Relaxed structures from a DFT study of Ir(cyclo[C(CHCH3)CHCHCHCH])(chd) adsorbed on Ir(211)

They can include metastable forms and reference structures, such as a clean host or a free molecule. Learned potentials proposed many of the starting structures, and made any amorphous part.

A slab (C13H16Ir121), relaxed in rev-vdW-DF2 with the first 60 atoms held:
150
Lattice="13.643 0 0 -2.7286 13.3674 0 0 0 25" pbc="T T F"
Ir 6.822 0 6
Ir -0.273 1.337 6
Ir 6.276 2.674 6
Ir -0.819 4.01 6
Ir 5.73 5.347 6
Ir -1.364 6.684 6
Ir 5.184 8.02 6
Ir -1.91 9.357 6
Ir 4.639 10.694 6
Ir -2.456 12.031 6
Ir 2.183 0.446 6.788
Ir 8.732 1.782 6.788
Ir 1.637 3.119 6.788
Ir 8.186 4.456 6.788
Ir 1.091 5.792 6.788
Ir 7.64 7.129 6.788
Ir 0.546 8.466 6.788
Ir 7.094 9.803 6.788
Ir 0 11.139 6.788
Ir 6.549 12.476 6.788
Ir 11.187 0.891 7.575
Ir 4.093 2.228 7.575
Ir 10.642 3.565 7.575
Ir 3.547 4.901 7.575
Ir 10.096 6.238 7.575
Ir 3.002 7.575 7.575
Ir 9.55 8.912 7.575
Ir 2.456 10.248 7.575
Ir 9.004 11.585 7.575
Ir 1.91 12.922 7.575
Ir 0 0 8.363
Ir 6.549 1.337 8.363
Ir -0.546 2.674 8.363
Ir 6.003 4.01 8.363
Ir -1.091 5.347 8.363
Ir 5.457 6.684 8.363
Ir -1.637 8.02 8.363
Ir 4.912 9.357 8.363
Ir -2.183 10.694 8.363
Ir 4.366 12.031 8.363
Ir 9.004 0.446 9.151
Ir 1.91 1.782 9.151
Ir 8.459 3.119 9.151
Ir 1.364 4.456 9.151
Ir 7.913 5.792 9.151
Ir 0.819 7.129 9.151
Ir 7.367 8.466 9.151
Ir 0.273 9.803 9.151
Ir 6.822 11.139 9.151
Ir -0.273 12.476 9.151
Ir 4.366 0.891 9.938
Ir 10.914 2.228 9.938
Ir 3.82 3.565 9.938
Ir 10.369 4.901 9.938
Ir 3.274 6.238 9.938
Ir 9.823 7.575 9.938
Ir 2.729 8.912 9.938
Ir 9.277 10.248 9.938
Ir 2.183 11.585 9.938
Ir 8.732 12.922 9.938
Ir 13.354 1.336 10.72
Ir 6.254 2.659 10.717
Ir 12.814 4.004 10.711
Ir 5.702 5.353 10.688
Ir 12.258 6.677 10.72
Ir 5.155 8.019 10.71
Ir 11.711 9.355 10.716
Ir 4.61 10.698 10.732
Ir 11.164 12.029 10.722
Ir 4.073 13.347 10.702
Ir 7.055 9.801 11.443
Ir 2.159 0.445 11.459
Ir 8.692 1.762 11.505
Ir 1.613 3.104 11.46
Ir 8.14 4.443 11.472
Ir 1.06 5.779 11.458
Ir 7.599 7.122 11.453
Ir 0.517 8.456 11.457
Ir -0.033 11.132 11.457
Ir 6.495 12.487 11.501
Ir 10.634 3.558 12.242
Ir 10.094 6.233 12.247
Ir 9.555 8.911 12.245
Ir 11.169 0.893 12.264
Ir 4.1 2.223 12.283
Ir 3.549 4.895 12.269
Ir 3.016 7.565 12.271
Ir 2.475 10.244 12.267
Ir 8.999 11.602 12.258
Ir 1.928 12.935 12.271
Ir 6.542 1.346 13.112
Ir 5.995 4.054 13.074
Ir 12.527 5.348 13.138
Ir 5.442 6.688 13.101
Ir 11.991 8.009 13.134
Ir 4.913 9.355 13.133
Ir 11.446 10.687 13.132
Ir 0 0.014 13.151
Ir 13.092 2.673 13.155
Ir 4.37 12.018 13.385
Ir 1.897 1.778 13.796
Ir 1.319 4.451 13.767
Ir 7.906 5.819 13.787
Ir 0.793 7.108 13.783
Ir 7.355 8.468 13.779
Ir 0.217 9.774 13.777
Ir 6.841 11.087 13.766
Ir -0.334 12.466 13.77
Ir 8.42 3.142 13.874
Ir 8.979 0.482 14.069
Ir 10.867 2.291 14.499
Ir 10.274 4.908 14.501
Ir 9.739 7.565 14.496
Ir 2.604 8.869 14.495
Ir 9.213 10.209 14.492
Ir 1.985 11.523 14.502
Ir 8.707 12.884 14.505
Ir 4.308 0.805 14.592
Ir 3.718 3.578 14.574
Ir 3.174 6.195 14.565
Ir 6.139 2.733 15.324
H 6.712 5.751 15.637
C 4.48 12.129 15.614
C 7.767 0.113 15.902
H 5.097 11.263 15.885
C 9.135 0.397 16.237
C 3.08 12.106 16.151
C 5.407 0.164 16.367
C 6.655 1.007 16.4
C 3.885 5.66 16.521
H 8.432 12.891 16.544
H 9.27 1.413 16.637
C 3.876 4.17 16.638
H 5.232 7.367 16.637
C 6.457 5.578 16.717
H 7.061 11.724 16.712
C 7.346 12.77 16.869
C 6.381 4.099 17.017
H 2.987 6.094 17.007
C 5.159 6.336 17.019
H 2.872 11.385 16.958
C 5.099 3.471 17.093
H 2.947 3.756 17.054
H 4.673 0.341 17.167
H 7.293 6.032 17.272
H 6.908 1.375 17.414
H 7.178 3.703 17.654
H 4.946 2.627 17.774
H 7.416 12.965 17.957
H 5.065 6.413 18.122

A slab (C13H16Ir121), relaxed in rev-vdW-DF2 with the first 60 atoms held:
150
Lattice="13.643 0 0 -2.7286 13.3674 0 0 0 25" pbc="T T F"
Ir 6.822 0 6
Ir -0.273 1.337 6
Ir 6.276 2.674 6
Ir -0.819 4.01 6
Ir 5.73 5.347 6
Ir -1.364 6.684 6
Ir 5.184 8.02 6
Ir -1.91 9.357 6
Ir 4.639 10.694 6
Ir -2.456 12.031 6
Ir 2.183 0.446 6.788
Ir 8.732 1.782 6.788
Ir 1.637 3.119 6.788
Ir 8.186 4.456 6.788
Ir 1.091 5.792 6.788
Ir 7.64 7.129 6.788
Ir 0.546 8.466 6.788
Ir 7.094 9.803 6.788
Ir 0 11.139 6.788
Ir 6.549 12.476 6.788
Ir 11.187 0.891 7.575
Ir 4.093 2.228 7.575
Ir 10.642 3.565 7.575
Ir 3.547 4.901 7.575
Ir 10.096 6.238 7.575
Ir 3.002 7.575 7.575
Ir 9.55 8.912 7.575
Ir 2.456 10.248 7.575
Ir 9.004 11.585 7.575
Ir 1.91 12.922 7.575
Ir 0 0 8.363
Ir 6.549 1.337 8.363
Ir -0.546 2.674 8.363
Ir 6.003 4.01 8.363
Ir -1.091 5.347 8.363
Ir 5.457 6.684 8.363
Ir -1.637 8.02 8.363
Ir 4.912 9.357 8.363
Ir -2.183 10.694 8.363
Ir 4.366 12.031 8.363
Ir 9.004 0.446 9.151
Ir 1.91 1.782 9.151
Ir 8.459 3.119 9.151
Ir 1.364 4.456 9.151
Ir 7.913 5.792 9.151
Ir 0.819 7.129 9.151
Ir 7.367 8.466 9.151
Ir 0.273 9.803 9.151
Ir 6.822 11.139 9.151
Ir -0.273 12.476 9.151
Ir 4.366 0.891 9.938
Ir 10.914 2.228 9.938
Ir 3.82 3.565 9.938
Ir 10.369 4.901 9.938
Ir 3.274 6.238 9.938
Ir 9.823 7.575 9.938
Ir 2.729 8.912 9.938
Ir 9.277 10.248 9.938
Ir 2.183 11.585 9.938
Ir 8.732 12.922 9.938
Ir 6.795 0.002 10.73
Ir 13.35 1.316 10.687
Ir 6.253 2.672 10.726
Ir 12.797 3.997 10.706
Ir 5.715 5.343 10.72
Ir 12.255 6.67 10.731
Ir 5.157 8.014 10.725
Ir 11.703 9.351 10.713
Ir 4.613 10.693 10.72
Ir 11.163 12.018 10.711
Ir 2.153 0.436 11.46
Ir 8.702 1.785 11.466
Ir 1.609 3.1 11.465
Ir 8.158 4.454 11.464
Ir 1.062 5.775 11.472
Ir 7.606 7.123 11.467
Ir 0.515 8.461 11.46
Ir 7.059 9.798 11.46
Ir -0.031 11.138 11.452
Ir 6.514 12.479 11.463
Ir 11.189 0.905 12.265
Ir 4.088 2.239 12.294
Ir 10.63 3.593 12.28
Ir 3.54 4.903 12.279
Ir 10.097 6.239 12.297
Ir 3.015 7.571 12.276
Ir 9.563 8.893 12.3
Ir 2.466 10.255 12.267
Ir 9.01 11.574 12.262
Ir 1.912 12.958 12.279
Ir 6.55 1.347 13.149
Ir 13.095 2.624 13.067
Ir 6.016 4.014 13.132
Ir -1.09 5.361 13.135
Ir 5.431 6.682 13.138
Ir -1.634 8.02 13.111
Ir 4.911 9.36 13.147
Ir -2.18 10.685 13.137
Ir 4.353 12.037 13.14
Ir 10.896 13.35 13.105
Ir 9.007 0.462 13.795
Ir 1.855 1.756 13.81
Ir 8.462 3.114 13.8
Ir 1.304 4.469 13.774
Ir 7.867 5.797 13.773
Ir 0.813 7.172 13.787
Ir 7.339 8.464 13.789
Ir 0.254 9.813 13.785
Ir 6.796 11.152 13.783
Ir -0.299 12.448 13.768
Ir 10.926 2.223 14.543
Ir 3.739 3.561 14.527
Ir 2.639 8.919 14.51
Ir 9.163 10.258 14.503
Ir 2.086 11.574 14.507
Ir 8.641 12.901 14.503
Ir 4.194 0.86 14.629
Ir 10.309 4.858 14.606
Ir 3.147 6.213 14.599
Ir 9.74 7.594 14.583
Ir -0.754 4.02 15.347
H -0.687 6.9 15.701
C 1.554 1.85 15.921
H 0.825 1.083 16.206
C 2.993 1.611 16.347
C 1.177 3.287 16.261
C 2.536 3.975 16.393
C 3.55 2.961 16.601
C 2.73 5.435 16.578
C 9.782 6.255 16.597
C 10.678 5.12 16.728
C 10.256 7.623 16.655
H 1.778 5.919 16.843
H 8.723 6.062 16.782
C -0.978 6.719 16.759
H -1.572 8.798 16.788
C 12.138 5.289 16.916
H 3.189 0.802 17.067
H 4.841 5.479 17.146
C 11.677 7.831 17.145
H 9.538 8.319 17.107
H 4.466 3.116 17.172
H 0.65 3.348 17.244
H 10.237 4.242 17.212
H -0.055 6.839 17.345
C 3.87 5.862 17.493
H 3.942 6.958 17.536
H 12.477 4.811 17.852
H 11.619 7.903 18.249
H 3.703 5.491 18.522

A slab (C13H16Ir121), relaxed in rev-vdW-DF2 with the first 60 atoms held:
150
Lattice="13.643 0 0 -2.7286 13.3674 0 0 0 25" pbc="T T F"
Ir 6.822 0 6
Ir -0.273 1.337 6
Ir 6.276 2.674 6
Ir -0.819 4.01 6
Ir 5.73 5.347 6
Ir -1.364 6.684 6
Ir 5.184 8.02 6
Ir -1.91 9.357 6
Ir 4.639 10.694 6
Ir -2.456 12.031 6
Ir 2.183 0.446 6.788
Ir 8.732 1.782 6.788
Ir 1.637 3.119 6.788
Ir 8.186 4.456 6.788
Ir 1.091 5.792 6.788
Ir 7.64 7.129 6.788
Ir 0.546 8.466 6.788
Ir 7.094 9.803 6.788
Ir 0 11.139 6.788
Ir 6.549 12.476 6.788
Ir 11.187 0.891 7.575
Ir 4.093 2.228 7.575
Ir 10.642 3.565 7.575
Ir 3.547 4.901 7.575
Ir 10.096 6.238 7.575
Ir 3.002 7.575 7.575
Ir 9.55 8.912 7.575
Ir 2.456 10.248 7.575
Ir 9.004 11.585 7.575
Ir 1.91 12.922 7.575
Ir 0 0 8.363
Ir 6.549 1.337 8.363
Ir -0.546 2.674 8.363
Ir 6.003 4.01 8.363
Ir -1.091 5.347 8.363
Ir 5.457 6.684 8.363
Ir -1.637 8.02 8.363
Ir 4.912 9.357 8.363
Ir -2.183 10.694 8.363
Ir 4.366 12.031 8.363
Ir 9.004 0.446 9.151
Ir 1.91 1.782 9.151
Ir 8.459 3.119 9.151
Ir 1.364 4.456 9.151
Ir 7.913 5.792 9.151
Ir 0.819 7.129 9.151
Ir 7.367 8.466 9.151
Ir 0.273 9.803 9.151
Ir 6.822 11.139 9.151
Ir -0.273 12.476 9.151
Ir 4.366 0.891 9.938
Ir 10.914 2.228 9.938
Ir 3.82 3.565 9.938
Ir 10.369 4.901 9.938
Ir 3.274 6.238 9.938
Ir 9.823 7.575 9.938
Ir 2.729 8.912 9.938
Ir 9.277 10.248 9.938
Ir 2.183 11.585 9.938
Ir 8.732 12.922 9.938
Ir 13.345 1.334 10.726
Ir 6.249 2.66 10.72
Ir 12.809 4.006 10.717
Ir 5.702 5.351 10.696
Ir 12.258 6.677 10.721
Ir 5.156 8.018 10.708
Ir 11.713 9.357 10.719
Ir 4.613 10.691 10.713
Ir 11.167 12.03 10.722
Ir 4.071 13.355 10.695
Ir 7.058 9.798 11.45
Ir 2.156 0.445 11.463
Ir 8.683 1.771 11.507
Ir 1.608 3.107 11.461
Ir 8.14 4.441 11.478
Ir 1.061 5.785 11.46
Ir 7.602 7.119 11.455
Ir 0.518 8.462 11.462
Ir -0.029 11.137 11.462
Ir 6.513 12.486 11.483
Ir 9.558 8.909 12.249
Ir 9.011 11.589 12.248
Ir 11.164 0.891 12.271
Ir 4.09 2.228 12.275
Ir 10.628 3.557 12.256
Ir 3.551 4.896 12.271
Ir 10.105 6.236 12.26
Ir 3.014 7.58 12.271
Ir 2.456 10.262 12.276
Ir 1.91 12.927 12.288
Ir 6.534 1.336 13.14
Ir 5.992 4.032 13.088
Ir 12.53 5.35 13.142
Ir 5.445 6.687 13.093
Ir -1.633 8.024 13.137
Ir 4.914 9.353 13.141
Ir 4.364 12.032 13.056
Ir -0.002 0.01 13.154
Ir 13.085 2.675 13.161
Ir 11.456 10.688 13.15
Ir 1.89 1.785 13.793
Ir 1.322 4.46 13.769
Ir 7.913 5.808 13.791
Ir 0.806 7.127 13.787
Ir 7.351 8.469 13.778
Ir 0.265 9.819 13.785
Ir 6.822 11.115 13.764
Ir -0.318 12.46 13.772
Ir 8.412 3.111 13.892
Ir 8.97 0.382 13.98
Ir 10.828 2.227 14.51
Ir 10.272 4.885 14.507
Ir 9.735 7.569 14.5
Ir 2.635 8.89 14.499
Ir 9.203 10.216 14.494
Ir 8.688 12.881 14.503
Ir 4.228 0.855 14.592
Ir 3.724 3.592 14.583
Ir 3.175 6.212 14.555
Ir 2.212 11.588 14.583
Ir 6.124 2.698 15.364
H 6.722 5.754 15.591
C 8.493 0.048 16.163
C 4.341 13.209 16.249
C 3.61 11.955 16.302
H 6.467 11.349 16.427
H 8.743 1.059 16.518
C 3.903 5.767 16.51
H 4.113 11.004 16.481
C 4.773 0.331 16.611
C 6.15 0.937 16.581
C 3.86 4.277 16.624
H 5.305 7.432 16.573
C 2.218 12.223 16.629
C 6.477 5.611 16.68
H 7.707 12.591 16.717
C 6.627 12.361 16.834
H 2.922 3.89 17.045
C 6.36 4.143 17.01
H 3.032 6.227 17.016
C 5.204 6.412 16.979
C 5.062 3.556 17.092
H 7.332 6.052 17.213
H 1.591 11.568 17.238
H 4.015 0.768 17.272
H 6.489 1.416 17.521
H 7.143 3.743 17.662
H 4.877 2.749 17.806
H 6.417 12.336 17.92
H 5.127 6.518 18.081

A slab (C13H16Ir121), relaxed in rev-vdW-DF2 with the first 60 atoms held:
150
Lattice="13.643 0 0 -2.7286 13.3674 0 0 0 25" pbc="T T F"
Ir 6.822 0 6
Ir -0.273 1.337 6
Ir 6.276 2.674 6
Ir -0.819 4.01 6
Ir 5.73 5.347 6
Ir -1.364 6.684 6
Ir 5.184 8.02 6
Ir -1.91 9.357 6
Ir 4.639 10.694 6
Ir -2.456 12.031 6
Ir 2.183 0.446 6.788
Ir 8.732 1.782 6.788
Ir 1.637 3.119 6.788
Ir 8.186 4.456 6.788
Ir 1.091 5.792 6.788
Ir 7.64 7.129 6.788
Ir 0.546 8.466 6.788
Ir 7.094 9.803 6.788
Ir 0 11.139 6.788
Ir 6.549 12.476 6.788
Ir 11.187 0.891 7.575
Ir 4.093 2.228 7.575
Ir 10.642 3.565 7.575
Ir 3.547 4.901 7.575
Ir 10.096 6.238 7.575
Ir 3.002 7.575 7.575
Ir 9.55 8.912 7.575
Ir 2.456 10.248 7.575
Ir 9.004 11.585 7.575
Ir 1.91 12.922 7.575
Ir 0 0 8.363
Ir 6.549 1.337 8.363
Ir -0.546 2.674 8.363
Ir 6.003 4.01 8.363
Ir -1.091 5.347 8.363
Ir 5.457 6.684 8.363
Ir -1.637 8.02 8.363
Ir 4.912 9.357 8.363
Ir -2.183 10.694 8.363
Ir 4.366 12.031 8.363
Ir 9.004 0.446 9.151
Ir 1.91 1.782 9.151
Ir 8.459 3.119 9.151
Ir 1.364 4.456 9.151
Ir 7.913 5.792 9.151
Ir 0.819 7.129 9.151
Ir 7.367 8.466 9.151
Ir 0.273 9.803 9.151
Ir 6.822 11.139 9.151
Ir -0.273 12.476 9.151
Ir 4.366 0.891 9.938
Ir 10.914 2.228 9.938
Ir 3.82 3.565 9.938
Ir 10.369 4.901 9.938
Ir 3.274 6.238 9.938
Ir 9.823 7.575 9.938
Ir 2.729 8.912 9.938
Ir 9.277 10.248 9.938
Ir 2.183 11.585 9.938
Ir 8.732 12.922 9.938
Ir 6.799 -0.001 10.718
Ir 13.342 1.326 10.711
Ir 6.254 2.671 10.723
Ir 12.797 3.997 10.706
Ir 5.705 5.346 10.724
Ir 12.248 6.676 10.709
Ir 5.17 8.019 10.719
Ir 11.703 9.364 10.701
Ir 4.614 10.686 10.724
Ir 11.157 12.03 10.716
Ir 2.148 0.438 11.452
Ir 8.702 1.784 11.461
Ir 1.6 3.113 11.46
Ir 8.162 4.457 11.461
Ir 1.047 5.791 11.473
Ir 7.619 7.123 11.461
Ir 0.5 8.454 11.475
Ir 7.069 9.794 11.464
Ir -0.033 11.132 11.462
Ir 6.519 12.47 11.456
Ir 11.184 0.904 12.287
Ir 4.099 2.234 12.257
Ir 10.646 3.567 12.296
Ir 3.557 4.91 12.264
Ir 10.098 6.244 12.284
Ir 2.986 7.573 12.265
Ir 9.556 8.911 12.293
Ir 2.46 10.248 12.264
Ir 9.011 11.572 12.292
Ir 1.919 12.925 12.258
Ir 0.009 -0.001 13.137
Ir 6.533 1.335 13.149
Ir -0.545 2.667 13.087
Ir 6.01 4.025 13.15
Ir -1.09 5.333 13.097
Ir 11.995 8.046 13.098
Ir 4.889 9.357 13.149
Ir -2.173 10.69 13.101
Ir 4.359 12.037 13.145
Ir 5.461 6.694 13.157
Ir 8.961 0.452 13.778
Ir 1.902 1.772 13.782
Ir 8.422 3.123 13.771
Ir 1.373 4.447 13.786
Ir 7.902 5.796 13.793
Ir 7.341 8.465 13.778
Ir 0.265 9.811 13.795
Ir 6.778 11.142 13.77
Ir -0.288 12.481 13.784
Ir 0.758 7.114 13.894
Ir 4.272 0.876 14.505
Ir 3.734 3.539 14.504
Ir 3.178 6.22 14.509
Ir 2.622 8.89 14.511
Ir 2.085 11.574 14.505
Ir 8.617 12.917 14.483
Ir 10.861 2.182 14.594
Ir 10.307 4.887 14.586
Ir 9.769 7.578 14.598
Ir 9.195 10.283 14.577
Ir 12.18 6.662 15.41
H -0.155 3.898 15.453
C -0.366 3.961 16.543
H 0.058 1.841 16.573
C 10.493 3.041 16.635
C 10.772 4.482 16.65
C 9.977 9.557 16.587
H -1.891 10.94 16.604
C 11.552 2.078 16.653
C 9.898 8.081 16.683
C 11.375 9.922 16.711
C 8.855 10.465 16.678
C 12.176 4.978 16.794
H 7.21 9.04 16.799
H 9.476 2.737 16.898
C 12.952 2.531 16.998
H 0.57 4.302 17.011
C -1.519 8.806 17.022
H 6.732 10.738 16.96
H 9.14 11.475 17.007
H 11.283 1.092 17.052
C 11.265 7.619 17.083
H 10.026 5.068 17.205
H 9.032 7.64 17.191
C 7.517 10.011 17.214
H -0.456 8.818 17.263
H 12.328 5.451 17.777
H 11.326 6.978 17.969
H 13.046 2.458 18.101
H 7.559 9.924 18.315
